Relaxed structures from a DFT study of these cases:
- the reaction Hf* + Hacac(g) → Hf(acac)* + H* (on O) at a top Hf atom (originally bonded to 6 O) on bare monoclinic HfO2(-111)
- a top Hf atom (originally bonded to 6 O) carrying 1 acac (the surface has 1 H on its O atoms) on bare monoclinic HfO2(-111)

They can include metastable forms and reference structures, such as a clean host or a free molecule. Learned potentials proposed many of the starting structures, and made any amorphous part.

A slab (C5H8Hf36O74), relaxed in r2SCAN+rVV10 with the first 36 atoms held:
123
Lattice="11.8704 0 0 -4.9449 11.0328 0 0 0 27.5" pbc="T T F"
O 7.925 3.174 6
O 2.319 6.852 6
O -3.286 10.529 6
O 10.59 0.415 6.448
O 4.985 4.093 6.448
O -0.62 7.771 6.448
O 4.385 0.5 6.553
O -1.22 4.177 6.553
O 5.045 7.855 6.553
O 8.164 0.628 6.949
Hf 9.442 2.306 6.904
O 2.559 4.306 6.949
Hf 3.837 5.984 6.904
O -3.046 7.983 6.949
Hf -1.768 9.662 6.904
O 1.771 1.988 7.136
O 8.036 5.665 7.136
O 2.431 9.343 7.136
Hf 3.791 2.556 7.16
Hf -1.815 6.234 7.16
Hf 4.451 9.911 7.16
Hf 6.25 0.095 7.445
Hf 0.579 0.316 7.425
Hf 0.645 3.773 7.445
Hf 6.844 3.994 7.425
Hf 6.91 7.45 7.445
Hf 1.239 7.671 7.425
O 5.826 2.099 7.943
O 0.221 5.776 7.943
O 6.486 9.454 7.943
O -0.571 2.208 8.154
O 5.695 5.886 8.154
O 0.089 9.564 8.154
O 8.513 3.061 8.492
O 2.908 6.738 8.492
O -2.697 10.416 8.492
O 3.74 2.902 9.118
O -1.87 6.557 9.129
O 4.394 10.266 9.133
O 6.644 0.174 9.499
O 1.024 3.859 9.501
O 7.299 7.538 9.493
O 0.228 0.275 9.738
O 6.488 3.941 9.734
O 0.893 7.623 9.729
Hf 5.505 2.019 10.037
Hf -0.119 5.698 10.03
Hf 6.139 9.391 10.025
O 4.223 0.422 10.18
O -1.389 4.105 10.245
O 4.869 7.792 10.165
Hf -0.297 2.259 10.327
Hf 5.983 5.922 10.267
Hf 0.381 9.596 10.271
Hf 8.524 3.514 10.516
Hf 2.938 7.229 10.498
Hf -2.663 10.881 10.466
O 9.647 1.675 10.586
O 4.05 5.355 10.597
O -1.568 9.025 10.558
Hf 2.775 3.772 10.712
Hf -2.84 7.438 10.728
Hf 8.362 0.098 10.771
O 1.777 1.832 11.031
O 8.031 5.505 11.041
O 2.431 9.199 11.057
O 7.23 1.925 11.282
O 1.617 5.606 11.271
O -3.986 9.286 11.268
O 4.46 2.836 11.603
O -1.074 6.586 11.629
O 5.179 10.241 11.641
O 6.034 6.503 12.25
O 0.397 10.048 12.284
O -0.221 2.682 12.367
O 3.221 7.247 12.618
O -2.363 10.936 12.588
O 8.86 3.572 12.682
O 2.437 3.678 12.808
O -3.173 7.372 12.802
O 8.017 0.015 12.863
Hf 1.501 1.709 13.202
O 6.408 3.844 13.323
Hf 7.662 5.471 13.291
Hf 1.995 5.674 13.321
Hf -3.587 9.353 13.321
Hf 2.09 9.143 13.351
Hf 7.634 2.023 13.46
Hf 4.465 3.232 13.557
Hf -1.13 6.919 13.589
Hf 5.16 10.577 13.603
O 0.283 0.11 13.669
O 0.893 7.466 13.662
O 5.673 1.492 13.783
O 0.082 5.134 13.844
Hf 5.076 7.164 13.851
O 6.399 8.817 13.881
Hf -0.505 10.839 13.863
Hf -1.287 3.514 13.985
O 9.674 1.506 14.079
O 3.856 5.283 14.22
O -1.733 8.965 14.22
O 3.263 1.668 14.32
O -2.354 5.432 14.272
O 3.946 9.03 14.323
O 0.522 2.622 14.805
O 6.557 6.213 14.757
O 1.004 9.979 14.78
O 7.787 2.767 15.41
H 0.544 2.387 15.733
H 5.537 4.371 15.992
O -1.568 3.586 16.097
H 5.437 2.612 16.371
C 7.389 3.477 16.39
C 5.915 3.56 16.633
C 9.667 4.235 16.988
C 8.283 4.192 17.186
H -0.894 5.875 17.266
H 5.672 3.824 17.661
C -1.364 5.101 17.88
H 7.871 4.788 17.988
H -0.555 4.506 18.308
H -1.935 5.574 18.675

A slab (C5H8Hf36O74), relaxed in r2SCAN+rVV10 with the first 36 atoms held:
123
Lattice="11.8704 0 0 -4.9449 11.0328 0 0 0 27.5" pbc="T T F"
O 7.925 3.174 6
O 2.319 6.852 6
O -3.286 10.529 6
O 10.59 0.415 6.448
O 4.985 4.093 6.448
O -0.62 7.771 6.448
O 4.385 0.5 6.553
O -1.22 4.177 6.553
O 5.045 7.855 6.553
O 8.164 0.628 6.949
Hf 9.442 2.306 6.904
O 2.559 4.306 6.949
Hf 3.837 5.984 6.904
O -3.046 7.983 6.949
Hf -1.768 9.662 6.904
O 1.771 1.988 7.136
O 8.036 5.665 7.136
O 2.431 9.343 7.136
Hf 3.791 2.556 7.16
Hf -1.815 6.234 7.16
Hf 4.451 9.911 7.16
Hf 6.25 0.095 7.445
Hf 0.579 0.316 7.425
Hf 0.645 3.773 7.445
Hf 6.844 3.994 7.425
Hf 6.91 7.45 7.445
Hf 1.239 7.671 7.425
O 5.826 2.099 7.943
O 0.221 5.776 7.943
O 6.486 9.454 7.943
O -0.571 2.208 8.154
O 5.695 5.886 8.154
O 0.089 9.564 8.154
O 8.513 3.061 8.492
O 2.908 6.738 8.492
O -2.697 10.416 8.492
O 3.734 2.89 9.121
O -1.874 6.544 9.132
O 4.392 10.259 9.133
O 6.639 0.17 9.499
O 1.023 3.857 9.501
O 7.298 7.531 9.497
O 0.23 0.274 9.734
O 6.49 3.941 9.73
O 0.892 7.619 9.728
Hf 5.507 2.019 10.04
Hf -0.121 5.695 10.032
Hf 6.137 9.39 10.026
O 4.228 0.423 10.218
O 4.875 7.79 10.188
Hf -0.295 2.253 10.319
O -1.388 4.103 10.264
Hf 5.984 5.917 10.27
Hf 0.381 9.587 10.271
Hf 8.522 3.505 10.52
Hf 2.937 7.225 10.496
O -1.578 9.019 10.538
Hf -2.665 10.874 10.465
O 9.648 1.671 10.575
O 4.041 5.36 10.573
Hf 2.775 3.774 10.715
Hf -2.841 7.431 10.733
Hf 8.36 0.099 10.77
O 1.783 1.827 11.034
O 8.029 5.492 11.058
O 2.432 9.198 11.055
O 7.231 1.923 11.277
O 1.617 5.6 11.275
O -3.99 9.287 11.268
O 4.487 2.896 11.598
O -1.064 6.596 11.631
O 5.184 10.254 11.637
O 6.005 6.426 12.27
O 0.368 9.955 12.292
O -0.227 2.657 12.357
O 3.208 7.246 12.618
O -2.38 10.928 12.591
O 8.837 3.538 12.704
O 2.428 3.66 12.817
O -3.183 7.368 12.799
O 3.065 11.03 12.862
Hf 1.495 1.703 13.204
Hf 7.652 5.457 13.326
Hf 1.999 5.665 13.329
Hf 2.087 9.12 13.347
Hf -3.596 9.343 13.324
Hf 7.625 1.989 13.498
O 6.436 3.8 13.504
O 5.631 1.437 13.628
Hf 4.466 3.205 13.563
Hf -1.13 6.919 13.593
Hf 5.153 10.561 13.602
O 0.286 0.106 13.731
O 0.9 7.443 13.713
O 0.09 5.103 13.831
O 6.381 8.806 13.834
Hf -0.518 10.818 13.847
Hf 5.068 7.142 13.867
Hf -1.285 3.517 13.953
O 9.675 1.485 14.09
O 3.856 5.276 14.215
O -2.344 5.435 14.242
O -1.746 8.948 14.226
O 3.262 1.657 14.326
O 3.938 9.022 14.337
O 6.575 6.254 14.77
O 1.006 9.986 14.78
O 0.5 2.601 14.85
H 0.321 1.976 15.557
O 7.545 2.254 15.562
O 10.04 3.511 15.974
H 6.604 0.028 16.611
C 7.766 1.797 16.73
C 9.937 2.971 17.113
C 6.727 0.88 17.289
H 5.766 1.403 17.303
C 8.889 2.126 17.497
H 0.12 3.224 17.638
C -0.862 3.321 18.106
H 6.967 0.537 18.293
H -0.974 4.375 18.372
H 8.928 1.723 18.5
H -0.911 2.72 19.011

A slab (C5H8Hf36O74), relaxed in r2SCAN+rVV10 with the first 36 atoms held:
123
Lattice="11.8704 0 0 -4.9449 11.0328 0 0 0 27.5" pbc="T T F"
O 7.925 3.174 6
O 2.319 6.852 6
O -3.286 10.529 6
O 10.59 0.415 6.448
O 4.985 4.093 6.448
O -0.62 7.771 6.448
O 4.385 0.5 6.553
O -1.22 4.177 6.553
O 5.045 7.855 6.553
O 8.164 0.628 6.949
Hf 9.442 2.306 6.904
O 2.559 4.306 6.949
Hf 3.837 5.984 6.904
O -3.046 7.983 6.949
Hf -1.768 9.662 6.904
O 1.771 1.988 7.136
O 8.036 5.665 7.136
O 2.431 9.343 7.136
Hf 3.791 2.556 7.16
Hf -1.815 6.234 7.16
Hf 4.451 9.911 7.16
Hf 6.25 0.095 7.445
Hf 0.579 0.316 7.425
Hf 0.645 3.773 7.445
Hf 6.844 3.994 7.425
Hf 6.91 7.45 7.445
Hf 1.239 7.671 7.425
O 5.826 2.099 7.943
O 0.221 5.776 7.943
O 6.486 9.454 7.943
O -0.571 2.208 8.154
O 5.695 5.886 8.154
O 0.089 9.564 8.154
O 8.513 3.061 8.492
O 2.908 6.738 8.492
O -2.697 10.416 8.492
O 3.736 2.878 9.127
O -1.874 6.549 9.131
O 4.383 10.245 9.132
O 6.636 0.166 9.504
O 1.025 3.866 9.496
O 7.295 7.526 9.499
O 0.22 0.266 9.731
O 6.496 3.939 9.735
O 0.893 7.618 9.723
Hf 5.509 2.02 10.046
Hf -0.125 5.693 10.032
Hf 6.136 9.385 10.024
O -1.394 4.107 10.244
O 4.882 7.778 10.213
O 4.231 0.425 10.254
Hf -0.283 2.252 10.305
Hf 5.985 5.908 10.277
Hf 0.361 9.583 10.271
Hf 8.529 3.506 10.533
Hf 2.941 7.194 10.473
O -1.587 9.025 10.528
Hf -2.684 10.897 10.478
O 9.648 1.666 10.566
O 4.033 5.353 10.552
Hf 2.765 3.751 10.732
Hf -2.842 7.432 10.735
Hf 8.363 0.109 10.764
O 1.775 1.839 11.024
O 8.034 5.495 11.068
O 2.43 9.176 11.058
O 7.233 1.917 11.296
O 1.616 5.6 11.282
O -3.997 9.287 11.268
O 4.522 2.934 11.61
O -1.057 6.611 11.631
O 5.161 10.236 11.627
O -0.253 2.702 12.306
O 5.99 6.333 12.3
O 0.355 9.885 12.316
O 3.208 7.249 12.607
O -2.372 10.907 12.588
O 8.795 3.543 12.708
O 2.441 3.677 12.827
O -3.181 7.372 12.805
O 3.029 10.989 12.852
Hf 2.154 9.049 13.226
Hf 2 5.668 13.339
Hf -3.61 9.34 13.322
Hf 1.361 1.803 13.353
Hf 7.678 5.42 13.352
Hf 7.644 1.956 13.519
O 5.612 1.382 13.568
Hf 4.474 3.182 13.579
Hf -1.124 6.938 13.593
Hf 5.147 10.542 13.589
O 0.254 0.08 13.652
O 6.468 3.738 13.721
O 0.091 5.167 13.828
O 0.92 7.491 13.755
O 6.37 8.783 13.83
Hf -0.632 10.848 13.758
Hf 5.089 7.103 13.896
O 9.657 1.458 13.999
Hf -1.226 3.508 13.971
O 3.854 5.288 14.234
O -1.734 8.983 14.241
O 3.262 1.656 14.322
O -2.328 5.464 14.253
O 3.913 9.003 14.34
O 0.385 2.636 14.8
O 6.602 6.254 14.793
O 1.026 10.03 14.844
H 1.523 10.787 15.202
O 7.396 1.411 15.599
O 9.61 3.364 15.824
C 7.817 1.196 16.793
C 9.783 2.762 16.924
H -0.003 2.886 17.098
H 2.295 10.204 17.156
C 8.906 1.789 17.425
H 5.974 0.348 17.464
C 7.045 0.165 17.571
C -0.874 3.139 17.712
H -0.859 4.222 17.854
H 9.114 1.436 18.425
H 7.31 0.162 18.625
H -0.819 2.637 18.675
